Relaxed crystal structures

Cs2Pd3TlS2 (P-3m1), relaxed in r2SCAN:
{"group": "P-3m1", "cell": {"a": 5.77, "c": 8.536}, "sites": [["Pd", "3e", 0.5, 0, 0], ["Tl", "1a", 0, 0, 0], ["S", "2d", "1/3", "2/3", 0.2031], ["Cs", "2d", "1/3", "2/3", 0.6439]]}

Pd3Tl3S2 (P-3m1), relaxed in r2SCAN:
{"group": "P-3m1", "cell": {"a": 5.786, "c": 7.714}, "sites": [["Pd", "3e", 0.5, 0, 0], ["Tl", "1a", 0, 0, 0], ["S", "2d", "1/3", "2/3", 0.2163], ["Tl", "2d", "1/3", "2/3", 0.6717]]}

CsPd3PbS2 (R-3m), relaxed in r2SCAN:
{"group": "R-3m", "cell": {"a": 5.679, "c": 21.153}, "sites": [["Pd", "9d", 0.5, 0, 0.5], ["Cs", "3a", 0, 0, 0], ["Pb", "3b", 0, 0, 0.5], ["S", "6c", 0, 0, 0.2467]]}

Pd3TlPbS2 (R-3m), relaxed in r2SCAN:
{"group": "R-3m", "cell": {"a": 6.004, "c": 13.78}, "sites": [["Pd", "9d", 0.5, 0, 0.5], ["Tl", "3a", 0, 0, 0], ["Pb", "3b", 0, 0, 0.5], ["S", "6c", 0, 0, 0.2806]]}

Pd3Tl2TeS (R3m), relaxed in r2SCAN:
{"group": "R3m", "cell": {"a": 5.862, "c": 15.284}, "sites": [["Pd", "9b", 0.503, 0.497, 0.5], ["Tl", "3a", 0, 0, -0.0055], ["Tl", "3a", 0, 0, 0.4835], ["S", "3a", 0, 0, 0.2761], ["Te", "3a", 0, 0, 0.7051]]}

Pd3Tl2BiS (R3m), relaxed in r2SCAN:
{"group": "R3m", "cell": {"a": 5.757, "c": 15.502}, "sites": [["Pd", "9b", 0.5001, 0.4999, 0.5], ["Tl", "3a", 0, 0, -0.005], ["Tl", "3a", 0, 0, 0.4739], ["S", "3a", 0, 0, 0.2785], ["Bi", "3a", 0, 0, 0.694]]}

KPd3TlS2 (R-3m), relaxed in r2SCAN:
{"group": "R-3m", "cell": {"a": 5.671, "c": 18.152}, "sites": [["Pd", "9d", 0.5, 0, 0.5], ["K", "3a", 0, 0, 0], ["Tl", "3b", 0, 0, 0.5], ["S", "6c", 0, 0, 0.259]]}

CsPd3Se3S (P3m1), relaxed in r2SCAN:
{"group": "P3m1", "cell": {"a": 6.152, "c": 7.057}, "sites": [["Pd", "3d", 0.502, 0.498, 0], ["Se", "1b", "1/3", "2/3", 0.2368], ["Se", "1b", "1/3", "2/3", 0.7624], ["Se", "1c", "2/3", "1/3", 0.2452], ["S", "1c", "2/3", "1/3", 0.7817], ["Cs", "1a", 0, 0, 0.5313]]}
